Relaxed structures: R-3m RbSmO2(0001) on Imma Zn2SnO4(101) [spinel (111)]

6 cells of RbSmO2(0001) on 2 of Zn2SnO4(101), with [1-100] along [1-1-1]; the film is strained by +0.8% and −1.8% in the plane and +0.3% along its normal. The learned potential PET-MAD placed the film on the substrate, for up to three pairs of terminations. DFT then relaxed up to 6 Å on each side of the interface, with the rest of the substrate held and the rest of the film rigid, and the same atoms of each slab alone.

The interface (116 O, 18 Rb, 18 Sm, 20 Sn and 40 Zn atoms), relaxed in r2SCAN+rVV10:
212
Lattice="-2.939 5.3651 0 -9.2958 -5.3651 0 0 0 57.6" pbc="T T F"
Zn -8.636 -0.339 6.751
Zn -8.955 -3.844 7.587
O -10.181 0.592 7.644
O -7.394 0.719 7.634
Zn -5.716 1.658 7.563
O -8.888 -1.935 7.669
O -4.175 0.649 7.772
O -1.223 0.619 7.809
O -2.545 3.327 7.844
O -5.74 3.475 7.755
O -5.854 -1.99 7.904
Zn -4.16 4.213 8.73
Sn -4.255 -1.083 8.845
Sn -2.668 1.545 8.849
Sn -10.418 -1.152 8.942
Sn -8.783 1.63 8.924
Zn -7.268 -1.124 9.091
O -8.858 -0.188 9.981
O -10.462 -2.86 10.091
O -7.276 -2.903 10.108
O -11.836 -0.321 10.101
O -5.735 -0.325 10.12
O -2.789 -0.178 10.051
O -7.302 2.487 10.078
O -4.04 2.52 10.063
Zn -8.883 -3.858 10.729
Zn -5.608 1.558 10.697
Zn -2.704 3.379 11.344
Zn -5.777 -1.985 11.382
Zn -8.966 -0.125 12.071
Zn -2.848 -0.125 12.071
O -8.915 -3.779 12.69
O -10.571 -1.108 12.679
O -7.317 -1.101 12.683
O -4.454 -1.108 12.679
O -5.736 1.586 12.69
O -8.874 1.756 12.679
O -2.757 1.756 12.679
O -4.139 4.264 12.683
Zn -10.49 -2.845 13.838
Sn -7.432 -2.845 13.838
Sn -11.96 -0.163 13.838
Sn -5.843 -0.163 13.838
Zn -7.312 2.52 13.838
Sn -4.253 2.52 13.838
O -8.928 -2.082 14.996
O -5.949 -1.912 14.985
O -10.485 0.775 14.992
O -7.231 0.782 14.996
O -4.368 0.775 14.992
O -1.114 0.782 14.996
O -5.75 3.283 14.996
O -2.77 3.453 14.985
Zn -8.837 -0.201 15.604
Zn -2.72 -0.201 15.604
Zn -9.027 -3.712 16.299
Zn -5.848 1.653 16.299
Zn -6.038 -1.859 16.994
Zn -2.86 3.506 16.994
O -10.508 -2.835 17.606
O -7.644 -2.842 17.602
O -8.927 -0.148 17.613
O -2.809 -0.148 17.613
O -12.065 0.022 17.602
O -5.947 0.022 17.602
O -7.329 2.53 17.606
O -4.466 2.523 17.602
Sn -9.033 -1.897 18.761
Zn -10.502 0.786 18.761
Sn -7.444 0.786 18.761
Zn -4.385 0.786 18.761
Sn -1.326 0.786 18.761
Sn -5.854 3.468 18.761
O -9.139 -3.646 19.909
O -10.421 -0.952 19.919
O -7.558 -0.959 19.915
O -4.304 -0.952 19.919
O -8.94 1.549 19.919
O -2.822 1.549 19.919
O -5.96 1.719 19.909
O -4.379 4.406 19.915
Zn -5.91 -1.935 20.528
Zn -2.731 3.43 20.528
Zn -9.039 -0.081 21.222
Zn -2.921 -0.081 21.222
Zn -9.229 -3.593 21.917
Zn -6.05 1.772 21.917
O -5.999 -1.882 22.536
O -9.137 -1.712 22.525
O -3.02 -1.712 22.525
O -10.52 0.796 22.53
O -7.656 0.789 22.525
O -4.402 0.796 22.53
O -1.538 0.789 22.525
O -2.821 3.483 22.536
Sn -10.634 -0.949 23.684
Zn -7.575 -0.949 23.684
Sn -4.516 -0.949 23.684
Sn -9.044 1.734 23.684
Sn -2.927 1.734 23.684
Zn -4.397 4.417 23.684
O -10.748 -2.693 24.838
O -7.494 -2.686 24.843
O -12.13 -0.185 24.843
O -6.013 -0.185 24.843
O -9.151 -0.015 24.832
O -3.033 -0.015 24.832
O -7.57 2.672 24.838
O -4.316 2.679 24.843
Zn -9.102 -3.673 25.456
Zn -5.918 1.698 25.476
Zn -6.104 -1.804 26.15
Zn -2.932 3.538 26.166
Zn -9.254 0.028 26.804
Zn -3.096 0.041 26.789
O -6.175 -3.459 27.413
O -10.845 -0.948 27.402
O -3.046 1.888 27.427
O -9.173 -3.622 27.45
O -7.576 -0.885 27.474
O -4.678 -0.936 27.46
O -6.017 1.74 27.527
O -4.469 4.402 27.503
Zn -10.725 -2.685 28.644
Sn -7.689 -2.697 28.587
Sn -12.198 -0.006 28.629
Sn -6.071 -0.022 28.649
Zn -7.577 2.659 28.578
Sn -4.489 2.643 28.657
O -10.644 0.894 29.648
O -3.004 3.597 29.641
O -9.155 -1.905 29.723
O -6.169 -1.806 29.654
Zn -2.903 -0.121 29.744
O -1.373 0.929 29.725
O -4.564 0.885 29.787
Zn -9.03 -0.057 29.89
O -6.018 3.343 29.921
O -7.387 0.937 29.961
Zn -6.544 2.033 31.431
Rb -8.1 -3.215 32.039
Rb -5.186 -0.81 32.006
Rb -2.482 2.457 31.985
O -6.675 2.204 33.249
O -6.861 -1.407 33.921
O -9.886 0.433 33.944
O -3.715 0.466 33.907
O -9.945 -3.165 34.042
O -3.575 3.956 34
Sm -2.699 -1.338 34.896
Sm -5.93 -3.196 35.034
Sm -8.906 -1.359 35.024
Sm -5.763 0.374 35.037
Sm -8.966 -4.996 35.051
Sm -2.686 2.184 35.18
O -4.781 -1.386 36.097
O -1.748 0.308 36.248
O -7.775 0.453 36.195
O -4.832 2.178 36.188
O -7.827 -3.159 36.251
O -10.903 -1.389 36.328
Rb -9.945 -3.19 38.299
Rb -6.847 -1.402 38.299
Rb -9.865 0.387 38.299
Rb -3.748 0.387 38.299
Rb -6.767 2.175 38.299
Rb -3.668 3.963 38.299
O -8.966 -4.98 40.375
O -5.868 -3.192 40.375
O -8.887 -1.403 40.375
O -2.769 -1.403 40.375
O -5.788 0.385 40.375
O -2.689 2.173 40.375
Sm -7.906 -3.19 41.56
Sm -10.925 -1.402 41.56
Sm -4.807 -1.402 41.56
Sm -7.826 0.387 41.56
Sm -1.709 0.387 41.56
Sm -4.728 2.175 41.56
O -9.944 -3.189 42.745
O -6.846 -1.4 42.745
O -9.864 0.388 42.745
O -3.747 0.388 42.745
O -6.766 2.176 42.745
O -3.667 3.965 42.745
Rb -8.966 -4.979 44.821
Rb -5.867 -3.19 44.821
Rb -8.886 -1.402 44.821
Rb -2.768 -1.402 44.821
Rb -5.787 0.387 44.821
Rb -2.689 2.175 44.821
O -7.901 -3.237 46.858
O -10.954 -1.383 46.909
O -4.803 -1.448 46.858
O -1.704 0.34 46.858
O -7.856 0.405 46.909
O -4.757 2.194 46.909
Sm -9.958 -3.192 47.954
Sm -6.859 -1.403 47.954
Sm -3.761 0.385 47.954
Sm -9.869 0.354 48.087
Sm -6.771 2.142 48.087
Sm -3.672 3.931 48.087
O -8.873 -1.47 49.047
O -5.774 0.319 49.047
O -2.676 2.107 49.047
O -9.009 -4.926 49.169
O -5.911 -3.138 49.169
O -2.812 -1.349 49.169
Rb -7.987 -3.083 50.982
Rb -4.888 -1.295 50.982
Rb -1.789 0.493 50.982

The strained slab of R-3m RbSmO2(0001) alone (36 O, 18 Rb and 18 Sm atoms), relaxed in r2SCAN+rVV10:
72
Lattice="-2.939 5.3651 0 -9.2958 -5.3651 0 0 0 32" pbc="T T F"
Rb -7.902 -3.309 6.527
Rb -4.646 -1.421 6.535
Rb -2.785 2.329 6.511
O -9.942 -3.178 8.302
O -6.784 -1.453 8.254
O -3.698 0.42 8.308
O -9.874 0.469 8.37
O -6.76 2.264 8.37
O -3.609 3.924 8.417
Sm -8.873 -1.366 9.421
Sm -5.78 0.423 9.426
Sm -8.958 -4.988 9.488
Sm -2.725 -1.388 9.504
Sm -5.846 -3.178 9.57
Sm -2.655 2.177 9.666
O -7.792 0.363 10.65
O -7.922 -3.159 10.683
O -10.881 -1.395 10.705
O -4.795 -1.353 10.687
O -1.68 0.377 10.744
O -4.725 2.157 10.708
Rb -9.93 -3.191 12.773
Rb -6.832 -1.402 12.773
Rb -9.851 0.386 12.773
Rb -3.733 0.386 12.773
Rb -6.752 2.174 12.773
Rb -3.653 3.963 12.773
O -8.952 -4.981 14.849
O -5.853 -3.192 14.849
O -8.872 -1.404 14.849
O -2.754 -1.404 14.849
O -5.773 0.384 14.849
O -2.675 2.173 14.849
Sm -7.891 -3.191 16.034
Sm -10.91 -1.402 16.034
Sm -4.793 -1.402 16.034
Sm -7.811 0.386 16.034
Sm -1.694 0.386 16.034
Sm -4.713 2.174 16.034
O -9.93 -3.189 17.219
O -6.831 -1.401 17.219
O -9.85 0.387 17.219
O -3.732 0.387 17.219
O -6.751 2.176 17.219
O -3.652 3.964 17.219
Rb -8.951 -4.979 19.295
Rb -5.852 -3.191 19.295
Rb -8.871 -1.402 19.295
Rb -2.754 -1.402 19.295
Rb -5.772 0.386 19.295
Rb -2.674 2.174 19.295
O -7.887 -3.237 21.332
O -4.788 -1.449 21.332
O -1.689 0.34 21.332
O -10.94 -1.384 21.384
O -7.841 0.405 21.384
O -4.742 2.193 21.384
Sm -9.943 -3.192 22.428
Sm -6.844 -1.404 22.428
Sm -3.746 0.384 22.428
Sm -9.854 0.353 22.561
Sm -6.756 2.142 22.561
Sm -3.657 3.93 22.561
O -8.858 -1.47 23.521
O -5.76 0.318 23.521
O -2.661 2.106 23.521
O -8.995 -4.927 23.644
O -5.896 -3.138 23.644
O -2.797 -1.35 23.644
Rb -7.972 -3.084 25.457
Rb -4.873 -1.296 25.457
Rb -1.774 0.493 25.457
